Relaxed surfaces of Zr6As2O (C2/m)

Miller indices refer to the conventional cell with roughly a = 10.8 Å, b = 3.6 Å, c = 8.6 Å, beta = 91.1°. A slab's termination, or an adsorbate's site, needn't be the most stable one. Unless it was free, the lattice is the bulk crystal's, which may come from another functional.

A (310) slab (10 As, 5 O and 30 Zr atoms), relaxed in r2SCAN:
45
Lattice="7.6459 0 0 -0.2198 8.5556 0 0 0 26.5655" pbc="T T F"
As 1.792 2.184 7.436
Zr 7.211 3.807 7.911
Zr 7.173 0.593 8.028
Zr 4.507 2.267 8.038
O 4.917 0.092 8.199
As 0.277 6.54 8.271
Zr 2.539 4.864 8.434
Zr 2.498 8.22 8.514
Zr 5.182 6.514 8.741
As 6.871 2.259 10.082
Zr 2.015 2.243 10.274
Zr 4.791 0.455 10.548
Zr 4.752 3.904 10.545
O 2.48 0.015 10.71
Zr 0.157 4.885 10.766
Zr 0.022 8.186 10.892
Zr 2.867 6.418 11.222
As 5.644 6.454 11.426
As 4.34 2.178 12.611
Zr 7.143 2.178 12.85
Zr 2.26 0.403 13.034
Zr 2.182 3.806 13.064
O 0 0 13.283
Zr 5.244 4.749 13.502
Zr 5.166 8.152 13.531
Zr 0.283 6.377 13.716
As 3.086 6.378 13.955
As 1.782 2.102 15.14
Zr 4.559 2.137 15.343
Zr 7.404 0.37 15.674
Zr 7.269 3.67 15.799
O 4.946 8.541 15.856
Zr 2.674 4.651 16.02
Zr 2.635 8.1 16.018
Zr 5.412 6.313 16.291
As 0.555 6.296 16.484
Zr 2.245 2.042 17.825
Zr 4.928 0.335 18.051
Zr 4.887 3.692 18.132
As 7.149 2.016 18.294
O 2.509 8.464 18.366
Zr 2.92 6.289 18.528
Zr 0.253 7.962 18.538
Zr 0.215 4.749 18.655
As 5.634 6.371 19.129

A (001) slab (4 As, 2 O and 12 Zr atoms), relaxed in r2SCAN with the first 9 atoms held:
18
Lattice="3.6027 0 0 -1.8013 5.409 0 0 0 30.3362" pbc="T T F"
Zr 1.801 1.35 11.682
Zr 0 3.749 12.615
Zr 0 0.386 14.262
As 1.801 2.543 14.283
Zr 0 3.659 16.053
O 1.801 5.098 16.425
Zr 1.801 1.129 16.797
As 0 2.245 18.566
Zr 1.801 4.402 18.588
Zr 0 3.956 7.62
O 1.801 5.382 7.793
Zr 1.801 1.401 8.212
As 0 2.517 10.005
Zr 1.801 4.68 10
Zr 1.801 1.047 20.256
Zr 0 3.451 21.162
Zr 0 0.332 22.643
As 1.801 2.36 22.871

A (100) slab (6 As, 3 O and 18 Zr atoms), relaxed in r2SCAN with the first 11 atoms held:
27
Lattice="3.6027 0 0 0 8.5584 0 0 0 30.5984" pbc="T T F"
Zr 1.801 6.568 12.288
O 1.801 0.196 12.905
Zr 1.801 2.383 13.523
Zr 0 4.996 14.393
Zr 0 8.435 14.358
As 1.801 6.708 15.537
As 0 2.44 15.679
Zr 1.801 4.151 16.824
Zr 1.801 0.712 16.859
Zr 0 6.764 17.693
O 0 0.393 18.311
O 0 0.268 7.663
Zr 0 2.215 8.356
Zr 1.801 8.298 8.73
Zr 1.801 4.748 9.048
As 0 6.552 10.14
As 1.801 2.25 10.368
Zr 0 4.001 11.437
Zr 0 0.514 11.45
Zr 0 2.562 18.944
Zr 1.801 0.066 19.777
Zr 1.801 5.145 19.806
As 0 6.879 20.878
As 1.801 2.594 21.121
Zr 0 4.414 22.222
Zr 0 0.789 22.253
Zr 1.801 6.88 22.927

A (20-1) slab (12 As, 6 O and 36 Zr atoms), relaxed in r2SCAN:
54
Lattice="7.2054 0 0 1.8013 9.957 0 0 0 28.9384" pbc="T T F"
O 7.202 0 7.815
Zr 1.765 4.051 8.388
Zr 5.443 4.107 8.389
As 5.4 6.857 8.623
Zr 3.483 8.974 8.552
Zr 7.325 8.967 8.557
As 1.806 6.751 8.658
Zr 7.204 1.576 9.208
Zr 3.6 1.619 9.401
Zr 3.612 5.658 10.435
Zr 7.198 5.677 10.44
As 1.778 0.365 11.045
As 5.425 0.366 11.044
Zr 1.802 8.212 11.114
Zr 5.402 8.27 11.072
Zr 1.805 3.221 11.364
Zr 5.403 3.226 11.352
O 3.635 7.188 12.123
O 7.172 7.204 12.135
Zr 7.203 1.2 12.935
Zr 3.603 1.195 12.95
Zr 1.801 6.135 13.196
Zr 5.405 6.135 13.186
As 7.207 4.04 13.259
As 3.602 4.051 13.262
Zr 3.605 8.692 13.848
Zr 7.202 8.695 13.85
Zr 1.805 2.911 15.088
Zr 5.402 2.913 15.091
Zr 7.206 5.471 15.742
As 1.8 7.565 15.679
As 5.405 7.554 15.676
Zr 3.602 5.47 15.752
Zr 7.208 0.449 16.004
Zr 3.602 0.453 15.988
O 1.835 4.402 16.804
O 5.371 4.417 16.815
Zr 3.604 8.379 17.587
Zr 7.202 8.385 17.574
Zr 7.205 3.393 17.825
As 1.781 1.282 17.894
As 5.427 1.284 17.893
Zr 3.605 3.335 17.867
Zr 1.808 5.928 18.498
Zr 5.394 5.947 18.504
Zr 3.605 0.03 19.538
Zr 7.207 0.072 19.73
As 3.607 4.748 20.315
As 7.2 4.854 20.28
Zr 1.682 2.638 20.382
Zr 5.524 2.631 20.386
Zr 3.564 7.499 20.549
Zr 7.241 7.555 20.55
O 7.209 1.648 21.123
